Relaxed structures from a DFT study of the aqueous cleavage of the Hf-O bond of Hf(OH)3-OHf(OH)3 (a cluster model of HfO2) by F⁻; 3 further explicit waters

They can include metastable forms and fragments. Learned potentials proposed many of the starting structures.

The reactants' complex (1 F, 12 H, 2 Hf and 10 O atoms, charge -1, singlet), relaxed in B3LYP-D4 in a continuum of water:
25
pbc="F F F"
O 1.529 -1.122 3.449
Hf 1.216 -0.054 1.734
O 3.206 0.064 1.336
O 0.886 1.925 1.677
O 0.614 -0.99 0.088
Hf 0.187 -0.774 -1.834
O -2.003 -0.817 -1.15
O -0.266 1.141 -2.405
O -0.441 -2.369 -2.927
F -2.651 0.628 0.791
O -1.123 2.586 -0.189
O -0.973 -0.179 2.476
O 2.071 -0.784 -2.556
H 0.822 -1.312 4.08
H 3.803 -0.697 1.342
H 2.865 -0.542 -2.06
H -2.688 -0.751 -1.831
H -2.298 -0.231 -0.37
H 0.143 -2.788 -3.574
H -0.795 2.133 -1.002
H 0.211 2.267 1.045
H 0.379 1.643 -2.923
H -1.265 -1.049 2.788
H -1.752 1.93 0.197
H -1.679 0.143 1.817

The products' complex (1 F, 12 H, 2 Hf and 10 O atoms, charge -1, singlet), relaxed in B3LYP-D4 in a continuum of water:
25
pbc="F F F"
O 3.358 1.029 -1.535
Hf 1.377 0.636 -1.583
O 0.909 2.002 -0.11
O 1.436 -1.308 -1.182
O -0.897 0.412 -1.611
Hf -0.986 -1.129 1.689
O -1.829 -1.574 -0.16
O -1.595 -2.021 3.386
O 0.368 0.297 2.087
F -2.495 0.278 1.76
O -1.799 2.382 0.094
O 1.238 1.146 -3.532
O 0.437 -2.535 1.125
H 4.004 0.661 -0.918
H 1.583 2.646 0.153
H 1.104 -1.771 -0.376
H -1.539 -2.407 -0.561
H -1.359 -2.934 3.603
H 0.611 0.935 1.381
H -1.369 1.168 -1.184
H -1.261 -0.399 -1.134
H -2.089 1.712 0.749
H 0.41 1.047 -4.022
H -0.815 2.396 0.171
H 1.197 -2.672 1.708

An intermediate (1 F, 12 H, 2 Hf and 10 O atoms, charge -1, singlet), relaxed in B3LYP-D4 in a continuum of water:
25
pbc="F F F"
O -0.478 2.757 -2.558
Hf 0.13 1.143 -1.435
O 1.964 0.15 -1.305
O 0.956 2.49 -0.026
O -1.035 0.399 -0.026
Hf -0.752 -0.515 1.748
O 0.343 1.436 2.243
O 1.397 -1.064 0.992
O -2.438 0.071 2.703
F 0.11 -1.134 3.483
O -0.831 -2.699 -1.684
O -0.479 -0.206 -2.888
O -1.333 -2.35 1.065
H -0.909 2.625 -3.414
H 2.157 -0.524 -1.973
H 1.089 1.41 2.861
H 0.666 1.917 1.397
H 2.113 -0.93 1.631
H -3.168 0.508 2.244
H -0.708 -1.807 -2.088
H 1.791 2.967 -0.125
H 1.704 -0.642 0.13
H -0.145 -0.293 -3.791
H -0.999 -2.538 -0.727
H -1.147 -3.17 1.544

An intermediate (1 F, 12 H, 2 Hf and 10 O atoms, charge -1, singlet), relaxed in B3LYP-D4 in a continuum of water:
25
pbc="F F F"
O 2.135 1.495 -0.592
Hf 1.938 -0.483 -0.824
O 0.243 -1.105 -1.866
O 3.051 -1.717 0.356
O 0.505 -0.419 0.836
Hf -1.236 0.816 1.306
O -1.588 0.558 -0.977
O -2.93 1.931 1.19
O 0.056 2.382 0.93
F -2.218 -0.996 1.373
O -1.396 -2.885 -0.466
O 3.153 -0.675 -2.379
O -1.068 0.799 3.322
H 1.435 1.918 -0.033
H 0.325 -1.269 -2.817
H 2.843 -1.79 1.298
H -1.617 1.372 -1.502
H -3.418 2.136 0.382
H -0.283 3.265 0.728
H -0.795 -2.318 -1
H 0.447 -1.278 1.281
H -0.929 -0.056 -1.427
H 3.676 -0.891 -3.155
H -1.737 -2.27 0.217
H -0.592 1.479 3.818
